Relaxed surfaces of ThCu2Zn9 (I41/amd)

Miller indices refer to the conventional cell with roughly a = 10.5 Å, c = 6.8 Å. A slab's termination, or an adsorbate's site, needn't be the most stable one. Unless it was free, the lattice is the bulk crystal's, which may come from another functional.

A (110) slab (8 Cu, 4 Th and 36 Zn atoms), relaxed in RPBE with the first 20 atoms held:
48
Lattice="6.8202 0 0 0 15.053 0 0 0 23.1465" pbc="T T F"
Zn 0.461 1.261 10.26
Zn 4.655 2.503 10.26
Zn 3.871 8.787 10.26
Zn 1.244 10.029 10.26
Zn 2.949 0.568 10.952
Zn 2.166 3.195 10.952
Zn 6.36 8.095 10.952
Zn 5.576 10.722 10.952
Zn 0.853 5.645 11.573
Th 4.263 5.645 11.573
Th 0.853 13.171 11.573
Zn 4.263 13.171 11.573
Zn 5.576 0.568 12.194
Zn 6.36 3.195 12.194
Zn 2.166 8.095 12.194
Zn 2.949 10.722 12.194
Zn 1.244 1.261 12.887
Zn 3.871 2.503 12.887
Zn 4.655 8.787 12.887
Zn 0.461 10.029 12.887
Zn 2.558 9.408 7.833
Th 5.968 9.408 8.123
Zn 3.878 7.048 8.233
Zn 1.237 11.768 8.233
Zn 4.583 4.541 8.641
Zn 0.532 14.276 8.641
Zn 6.455 6.314 8.752
Zn 5.48 12.503 8.752
Zn 2.04 5.129 9.095
Zn 3.075 13.687 9.095
Cu 1.648 7.6 9.488
Cu 3.467 11.217 9.488
Cu 6.734 3.923 9.821
Cu 5.201 14.893 9.821
Cu 6.734 7.367 13.326
Cu 5.201 11.45 13.326
Cu 3.467 0.073 13.658
Cu 1.648 3.69 13.658
Zn 2.04 6.16 14.051
Zn 3.075 12.656 14.051
Zn 6.455 4.976 14.395
Zn 5.48 13.84 14.395
Zn 4.583 6.749 14.506
Zn 0.532 12.067 14.506
Zn 3.878 4.241 14.913
Zn 1.237 14.575 14.913
Th 5.968 1.882 15.024
Zn 2.558 1.882 15.314

A (110) slab with O added as an adsorbate (8 Cu, 1 O, 4 Th and 36 Zn atoms), relaxed in RPBE with the first 26 atoms held:
49
Lattice="6.8202 0 0 0 15.053 0 0 0 23.1465" pbc="T T F"
Zn 2.558 9.408 6.583
Th 5.968 9.408 6.873
Zn 3.878 7.048 6.983
Zn 1.237 11.768 6.983
Zn 4.583 4.541 7.391
Zn 0.532 14.276 7.391
Zn 6.455 6.314 7.502
Zn 5.48 12.503 7.502
Zn 2.04 5.129 7.845
Zn 3.075 13.687 7.845
Cu 1.648 7.6 8.238
Cu 3.467 11.217 8.238
Cu 6.734 3.923 8.571
Cu 5.201 14.893 8.571
Zn 0.461 1.261 9.01
Zn 4.655 2.503 9.01
Zn 3.871 8.787 9.01
Zn 1.244 10.029 9.01
Zn 2.949 0.568 9.702
Zn 2.166 3.195 9.702
Zn 6.36 8.095 9.702
Zn 5.576 10.722 9.702
Zn 0.853 5.645 10.323
Th 4.263 5.645 10.323
Th 0.853 13.171 10.323
Zn 4.263 13.171 10.323
Zn 2.178 8.048 10.995
Zn 2.948 10.759 10.96
Zn 5.55 0.528 11.052
Zn 6.411 3.235 11.072
Zn 1.237 1.197 11.594
Zn 3.831 2.508 11.603
Zn 4.687 8.929 11.75
Zn 0.446 9.89 11.758
Cu 6.725 7.348 12.071
Cu 5.208 11.437 12.075
Cu 3.38 15.017 12.256
Cu 1.654 3.544 12.609
Zn 1.992 6.091 12.8
Zn 3.07 12.597 12.869
Zn 5.441 13.77 13.101
Zn 6.461 4.975 13.167
Zn 4.567 6.841 13.2
Zn 0.528 12 13.245
Zn 3.904 4.368 13.391
Zn 1.149 14.485 13.611
Th 5.77 1.81 14.065
Zn 2.478 1.624 14.199
O 4.187 1.701 15.28

A (110) slab (8 Cu, 4 Th and 36 Zn atoms), relaxed in RPBE with the first 26 atoms held:
48
Lattice="6.8202 0 0 0 15.053 0 0 0 23.1465" pbc="T T F"
Zn 2.558 9.408 6.583
Th 5.968 9.408 6.873
Zn 3.878 7.048 6.983
Zn 1.237 11.768 6.983
Zn 4.583 4.541 7.391
Zn 0.532 14.276 7.391
Zn 6.455 6.314 7.502
Zn 5.48 12.503 7.502
Zn 2.04 5.129 7.845
Zn 3.075 13.687 7.845
Cu 1.648 7.6 8.238
Cu 3.467 11.217 8.238
Cu 6.734 3.923 8.571
Cu 5.201 14.893 8.571
Zn 0.461 1.261 9.01
Zn 4.655 2.503 9.01
Zn 3.871 8.787 9.01
Zn 1.244 10.029 9.01
Zn 2.949 0.568 9.702
Zn 2.166 3.195 9.702
Zn 6.36 8.095 9.702
Zn 5.576 10.722 9.702
Zn 0.853 5.645 10.323
Th 4.263 5.645 10.323
Th 0.853 13.171 10.323
Zn 4.263 13.171 10.323
Zn 5.55 0.51 11.012
Zn 6.385 3.255 11.015
Zn 2.163 8.046 11.008
Zn 2.949 10.761 11.006
Zn 1.261 1.185 11.582
Zn 3.853 2.569 11.583
Zn 4.684 8.92 11.77
Zn 0.427 9.885 11.774
Cu 6.691 7.32 12.078
Cu 5.242 11.484 12.079
Cu 3.484 0.1 12.45
Cu 1.628 3.64 12.468
Zn 2.006 6.113 12.844
Zn 3.108 12.684 12.842
Zn 6.43 4.979 13.21
Zn 4.522 6.752 13.235
Zn 0.59 12.05 13.239
Zn 5.508 13.828 13.198
Zn 3.868 4.231 13.701
Zn 1.252 14.572 13.698
Th 5.971 1.875 13.763
Zn 2.566 1.869 14.08

A (110) slab with O2H added as an adsorbate (8 Cu, 1 H, 2 O, 4 Th and 36 Zn atoms), relaxed in RPBE with the first 26 atoms held:
51
Lattice="6.8202 0 0 0 15.053 0 0 0 23.1465" pbc="T T F"
Zn 2.558 9.408 6.583
Th 5.968 9.408 6.873
Zn 3.878 7.048 6.983
Zn 1.237 11.768 6.983
Zn 4.583 4.541 7.391
Zn 0.532 14.276 7.391
Zn 6.455 6.314 7.502
Zn 5.48 12.503 7.502
Zn 2.04 5.129 7.845
Zn 3.075 13.687 7.845
Cu 1.648 7.6 8.238
Cu 3.467 11.217 8.238
Cu 6.734 3.923 8.571
Cu 5.201 14.893 8.571
Zn 0.461 1.261 9.01
Zn 4.655 2.503 9.01
Zn 3.871 8.787 9.01
Zn 1.244 10.029 9.01
Zn 2.949 0.568 9.702
Zn 2.166 3.195 9.702
Zn 6.36 8.095 9.702
Zn 5.576 10.722 9.702
Zn 0.853 5.645 10.323
Th 4.263 5.645 10.323
Th 0.853 13.171 10.323
Zn 4.263 13.171 10.323
Zn 5.56 0.525 11.036
Zn 6.375 3.238 11.037
Zn 2.164 8.055 10.981
Zn 2.951 10.76 10.981
Zn 1.241 1.209 11.57
Zn 3.872 2.553 11.572
Zn 4.68 8.925 11.774
Zn 0.434 9.889 11.774
Cu 6.705 7.343 12.076
Cu 5.229 11.47 12.076
Cu 3.46 0.061 12.376
Cu 1.654 3.701 12.378
Zn 2.015 6.16 12.837
Zn 3.099 12.655 12.837
Zn 6.441 4.99 13.163
Zn 4.551 6.782 13.237
Zn 0.564 12.031 13.236
Zn 5.493 13.821 13.157
Zn 3.872 4.274 13.598
Zn 1.24 14.539 13.594
Zn 2.552 1.88 13.941
Th 5.963 1.875 14.032
O 5.958 1.817 16.113
O 5.847 1.801 17.564
H 6.677 1.338 17.794

A (110) slab with Cl added as an adsorbate (1 Cl, 8 Cu, 4 Th and 36 Zn atoms), relaxed in RPBE with the first 26 atoms held:
49
Lattice="6.8202 0 0 0 15.053 0 0 0 23.1465" pbc="T T F"
Zn 2.558 9.408 6.583
Th 5.968 9.408 6.873
Zn 3.878 7.048 6.983
Zn 1.237 11.768 6.983
Zn 4.583 4.541 7.391
Zn 0.532 14.276 7.391
Zn 6.455 6.314 7.502
Zn 5.48 12.503 7.502
Zn 2.04 5.129 7.845
Zn 3.075 13.687 7.845
Cu 1.648 7.6 8.238
Cu 3.467 11.217 8.238
Cu 6.734 3.923 8.571
Cu 5.201 14.893 8.571
Zn 0.461 1.261 9.01
Zn 4.655 2.503 9.01
Zn 3.871 8.787 9.01
Zn 1.244 10.029 9.01
Zn 2.949 0.568 9.702
Zn 2.166 3.195 9.702
Zn 6.36 8.095 9.702
Zn 5.576 10.722 9.702
Zn 0.853 5.645 10.323
Th 4.263 5.645 10.323
Th 0.853 13.171 10.323
Zn 4.263 13.171 10.323
Zn 5.557 0.525 11.03
Zn 6.375 3.24 11.032
Zn 2.163 8.054 10.984
Zn 2.947 10.76 10.987
Zn 1.245 1.211 11.57
Zn 3.872 2.56 11.573
Zn 4.679 8.926 11.773
Zn 0.43 9.884 11.777
Cu 6.699 7.335 12.074
Cu 5.229 11.476 12.075
Cu 3.475 0.084 12.407
Cu 1.647 3.698 12.389
Zn 2.01 6.157 12.84
Zn 3.101 12.673 12.827
Zn 6.433 4.983 13.17
Zn 4.545 6.783 13.236
Zn 0.568 12.031 13.23
Zn 5.499 13.828 13.164
Zn 3.872 4.27 13.608
Zn 1.238 14.549 13.591
Zn 2.557 1.894 13.96
Th 5.96 1.877 14.007
Cl 5.983 1.875 16.594

A (110) slab with OH added as an adsorbate (8 Cu, 1 H, 1 O, 4 Th and 36 Zn atoms), relaxed in RPBE with the first 26 atoms held:
50
Lattice="6.8202 0 0 0 15.053 0 0 0 23.1465" pbc="T T F"
Zn 2.558 9.408 6.583
Th 5.968 9.408 6.873
Zn 3.878 7.048 6.983
Zn 1.237 11.768 6.983
Zn 4.583 4.541 7.391
Zn 0.532 14.276 7.391
Zn 6.455 6.314 7.502
Zn 5.48 12.503 7.502
Zn 2.04 5.129 7.845
Zn 3.075 13.687 7.845
Cu 1.648 7.6 8.238
Cu 3.467 11.217 8.238
Cu 6.734 3.923 8.571
Cu 5.201 14.893 8.571
Zn 0.461 1.261 9.01
Zn 4.655 2.503 9.01
Zn 3.871 8.787 9.01
Zn 1.244 10.029 9.01
Zn 2.949 0.568 9.702
Zn 2.166 3.195 9.702
Zn 6.36 8.095 9.702
Zn 5.576 10.722 9.702
Zn 0.853 5.645 10.323
Th 4.263 5.645 10.323
Th 0.853 13.171 10.323
Zn 4.263 13.171 10.323
Zn 5.561 0.526 11.037
Zn 6.374 3.238 11.037
Zn 2.165 8.055 10.984
Zn 2.95 10.761 10.984
Zn 1.242 1.209 11.572
Zn 3.873 2.555 11.571
Zn 4.681 8.927 11.774
Zn 0.434 9.889 11.775
Cu 6.703 7.342 12.076
Cu 5.232 11.474 12.076
Cu 3.465 0.066 12.384
Cu 1.65 3.699 12.382
Zn 2.012 6.158 12.839
Zn 3.102 12.659 12.837
Zn 6.436 4.989 13.16
Zn 4.547 6.783 13.235
Zn 0.568 12.034 13.234
Zn 5.499 13.827 13.161
Zn 3.872 4.275 13.597
Zn 1.242 14.542 13.595
Zn 2.557 1.883 13.941
Th 5.968 1.882 14.057
O 5.979 1.875 16.156
H 6.003 1.857 17.122
